Relaxed structures from a DFT study of Mo((CH3)3CN)2(N(CH3)2)2 adsorbed on Mo(110)

They can include metastable forms and reference structures, such as a clean host or a free molecule. Learned potentials proposed many of the starting structures, and made any amorphous part.

A slab (C12H30Mo101N4), relaxed in rev-vdW-DF2 with the first 50 atoms held:
147
Lattice="13.6343 0 0 -4.5448 12.8545 0 0 0 25" pbc="T T F"
Mo 0 0 6
Mo 2.727 0 6
Mo 5.454 0 6
Mo 8.181 0 6
Mo 10.907 0 6
Mo -0.909 2.571 6
Mo 1.818 2.571 6
Mo 4.545 2.571 6
Mo 7.272 2.571 6
Mo 9.998 2.571 6
Mo -1.818 5.142 6
Mo 0.909 5.142 6
Mo 3.636 5.142 6
Mo 6.363 5.142 6
Mo 9.089 5.142 6
Mo -2.727 7.713 6
Mo 0 7.713 6
Mo 2.727 7.713 6
Mo 5.454 7.713 6
Mo 8.181 7.713 6
Mo -3.636 10.284 6
Mo -0.909 10.284 6
Mo 1.818 10.284 6
Mo 4.545 10.284 6
Mo 7.272 10.284 6
Mo 0.909 1.286 8.226
Mo 3.636 1.286 8.226
Mo 6.363 1.286 8.226
Mo 9.089 1.286 8.226
Mo 11.816 1.286 8.226
Mo 0 3.856 8.226
Mo 2.727 3.856 8.226
Mo 5.454 3.856 8.226
Mo 8.181 3.856 8.226
Mo 10.907 3.856 8.226
Mo -0.909 6.427 8.226
Mo 1.818 6.427 8.226
Mo 4.545 6.427 8.226
Mo 7.272 6.427 8.226
Mo 9.999 6.427 8.226
Mo -1.818 8.998 8.226
Mo 0.909 8.998 8.226
Mo 3.636 8.998 8.226
Mo 6.363 8.998 8.226
Mo 9.089 8.998 8.226
Mo -2.727 11.569 8.226
Mo 0 11.569 8.226
Mo 2.727 11.569 8.226
Mo 5.454 11.569 8.226
Mo 8.181 11.569 8.226
Mo 8.181 0 10.424
Mo -0.891 2.565 10.449
Mo 10.017 2.597 10.425
Mo 9.078 5.157 10.449
Mo 2.738 7.697 10.449
Mo -0.927 10.289 10.449
Mo 1.8 10.258 10.425
Mo 2.734 0.004 10.455
Mo 10.889 0.025 10.467
Mo 4.585 2.542 10.487
Mo 1.831 2.561 10.451
Mo 7.301 2.562 10.467
Mo 0.92 5.134 10.462
Mo 3.649 5.133 10.451
Mo 6.361 5.133 10.455
Mo -1.81 5.153 10.459
Mo -0.008 7.701 10.459
Mo 5.455 7.721 10.455
Mo 8.167 7.721 10.451
Mo 10.896 7.72 10.462
Mo 4.515 10.292 10.467
Mo 7.231 10.312 10.487
Mo 9.986 10.293 10.451
Mo 0.927 12.83 10.467
Mo 9.082 12.85 10.455
Mo 10.945 3.91 12.496
Mo 0.871 8.944 12.496
Mo 0.936 1.285 12.592
Mo 3.63 1.294 12.61
Mo 11.869 1.277 12.583
Mo 0.028 3.862 12.594
Mo 2.729 3.855 12.589
Mo 5.444 3.859 12.609
Mo 8.155 3.903 12.583
Mo -0.909 6.427 12.597
Mo 1.821 6.399 12.594
Mo 4.554 6.402 12.592
Mo 7.262 6.452 12.592
Mo 9.995 6.456 12.594
Mo -1.846 8.992 12.594
Mo 3.661 8.951 12.582
Mo 6.373 8.996 12.611
Mo 9.088 9 12.589
Mo -2.754 11.57 12.592
Mo -0.053 11.577 12.583
Mo 8.187 11.561 12.609
Mo 9.132 1.344 12.655
Mo 2.685 11.51 12.654
Mo 6.414 1.25 12.948
Mo 5.403 11.605 12.947
H 11.335 0.825 14.834
N 9.446 1.785 14.794
H 7.915 3.251 14.833
H 3.901 9.601 14.825
N 2.37 11.066 14.793
H 0.481 12.024 14.829
Mo 3.635 12.853 14.753
N 6.495 1.192 14.921
N 5.321 11.66 14.921
H 11.389 2.638 14.96
H 9.607 3.901 14.96
H 2.208 8.949 14.952
H 0.426 10.211 14.954
H 3.792 1.572 15.179
H 5.296 3.635 15.194
H 6.592 9.241 15.172
C 2.89 9.777 15.245
C 0.983 11.129 15.247
H 8.023 11.355 15.197
C 10.832 1.72 15.252
C 8.926 3.072 15.251
C 4.287 1.26 16.12
C 5.764 1.705 16.111
C 5.717 3.247 16.143
C 6.124 9.597 16.111
C 6.047 11.138 16.11
C 7.515 11.611 16.148
H 4.152 0.182 16.248
H 5.153 9.107 16.228
H 6.692 3.713 16.31
H 2.99 9.725 16.349
H 7.626 12.685 16.326
H 10.907 1.644 16.356
H 8.828 3.118 16.355
H 0.902 11.205 16.352
H 3.754 1.764 16.941
H 5.045 3.579 16.948
H 6.771 9.26 16.935
H 8.053 11.081 16.948
H 6.47 0.084 17.399
C 6.471 1.186 17.375
H 7.515 1.535 17.409
H 4.281 11.252 17.396
C 5.318 11.623 17.375
H 5.296 12.725 17.413
H 5.968 1.542 18.288
H 5.821 11.267 18.287

A slab (C12H30Mo101N4), relaxed in rev-vdW-DF2 with the first 50 atoms held:
147
Lattice="13.6343 0 0 -4.5448 12.8545 0 0 0 25" pbc="T T F"
Mo 0 0 6
Mo 2.727 0 6
Mo 5.454 0 6
Mo 8.181 0 6
Mo 10.907 0 6
Mo -0.909 2.571 6
Mo 1.818 2.571 6
Mo 4.545 2.571 6
Mo 7.272 2.571 6
Mo 9.998 2.571 6
Mo -1.818 5.142 6
Mo 0.909 5.142 6
Mo 3.636 5.142 6
Mo 6.363 5.142 6
Mo 9.089 5.142 6
Mo -2.727 7.713 6
Mo 0 7.713 6
Mo 2.727 7.713 6
Mo 5.454 7.713 6
Mo 8.181 7.713 6
Mo -3.636 10.284 6
Mo -0.909 10.284 6
Mo 1.818 10.284 6
Mo 4.545 10.284 6
Mo 7.272 10.284 6
Mo 0.909 1.286 8.226
Mo 3.636 1.286 8.226
Mo 6.363 1.286 8.226
Mo 9.089 1.286 8.226
Mo 11.816 1.286 8.226
Mo 0 3.856 8.226
Mo 2.727 3.856 8.226
Mo 5.454 3.856 8.226
Mo 8.181 3.856 8.226
Mo 10.907 3.856 8.226
Mo -0.909 6.427 8.226
Mo 1.818 6.427 8.226
Mo 4.545 6.427 8.226
Mo 7.272 6.427 8.226
Mo 9.999 6.427 8.226
Mo -1.818 8.998 8.226
Mo 0.909 8.998 8.226
Mo 3.636 8.998 8.226
Mo 6.363 8.998 8.226
Mo 9.089 8.998 8.226
Mo -2.727 11.569 8.226
Mo 0 11.569 8.226
Mo 2.727 11.569 8.226
Mo 5.454 11.569 8.226
Mo 8.181 11.569 8.226
Mo 5.469 0.003 10.439
Mo 8.201 0.02 10.414
Mo 1.83 2.565 10.449
Mo 0.911 5.136 10.45
Mo -0.007 7.704 10.441
Mo 10.91 -0.001 10.454
Mo -0.907 2.569 10.454
Mo 4.543 2.571 10.45
Mo 7.272 2.576 10.455
Mo 10.004 2.581 10.46
Mo 6.358 5.143 10.459
Mo 9.087 5.147 10.462
Mo 11.812 5.137 10.452
Mo 3.641 5.151 10.451
Mo 2.701 7.729 10.469
Mo 5.426 7.732 10.476
Mo 8.174 7.721 10.458
Mo 10.903 7.712 10.461
Mo -3.627 10.289 10.457
Mo -0.887 10.262 10.476
Mo 1.8 10.29 10.462
Mo 4.533 10.293 10.452
Mo 7.271 10.282 10.457
Mo -4.537 12.846 10.456
Mo -1.782 12.829 10.484
Mo 6.385 1.286 12.549
Mo 0.893 1.3 12.569
Mo 3.649 1.304 12.595
Mo 9.091 1.282 12.577
Mo 11.82 1.291 12.603
Mo 0.002 3.821 12.579
Mo 10.891 3.839 12.6
Mo 2.73 3.852 12.581
Mo 5.456 3.872 12.587
Mo 8.181 3.863 12.601
Mo -0.936 6.384 12.553
Mo 1.837 6.378 12.561
Mo 4.557 6.428 12.591
Mo 7.278 6.424 12.598
Mo 9.972 6.42 12.593
Mo -1.848 9.007 12.577
Mo 6.377 9.011 12.598
Mo 9.079 8.993 12.592
Mo -2.727 11.589 12.622
Mo 2.734 11.562 12.608
Mo 5.457 11.599 12.567
Mo 8.195 11.573 12.578
Mo 0.868 8.886 12.768
Mo 3.603 9.07 12.75
Mo 0.074 11.576 12.918
N 0.832 8.774 14.748
H -2.602 12.499 14.744
H 3.466 1.413 14.831
H -0.642 6.247 14.811
N 3.823 9.055 14.884
H 5.973 9.192 14.88
Mo 1.732 10.538 14.882
N 0.049 11.662 14.886
H -1.843 8.333 14.973
H 4.635 7.087 15.098
H 5.073 10.763 15.081
H 7.143 0.668 15.244
H 2.848 7.214 15.248
H 1.091 6.115 15.275
C 5.06 9.688 15.328
C 3.791 7.72 15.479
C 0.115 6.525 15.582
H 5.033 1.321 15.709
H -2.489 10.998 15.739
C -2.256 12.068 15.716
C 3.976 1.034 15.75
C 0.143 8.035 15.832
C -1.306 8.522 15.928
C -0.759 12.372 15.906
H -1.336 9.592 16.145
C 7.544 0.222 16.166
H 8.635 0.426 16.18
N 2.739 11.65 16.211
H 5.215 9.579 16.42
H -0.209 5.987 16.489
H -2.861 12.575 16.485
H 3.488 1.578 16.575
H 3.922 7.761 16.581
H -1.857 7.977 16.712
H 7.096 0.744 17.038
H 1.831 7.837 17.221
C 0.834 8.292 17.185
C -0.354 11.987 17.339
H 0.933 9.371 17.372
H 3.157 9.985 17.444
C 3.237 11.08 17.448
H -0.492 10.913 17.519
H 0.697 12.239 17.526
H 4.297 11.354 17.617
H 0.234 7.866 18.004
H -0.979 12.53 18.064
H 2.665 11.457 18.321
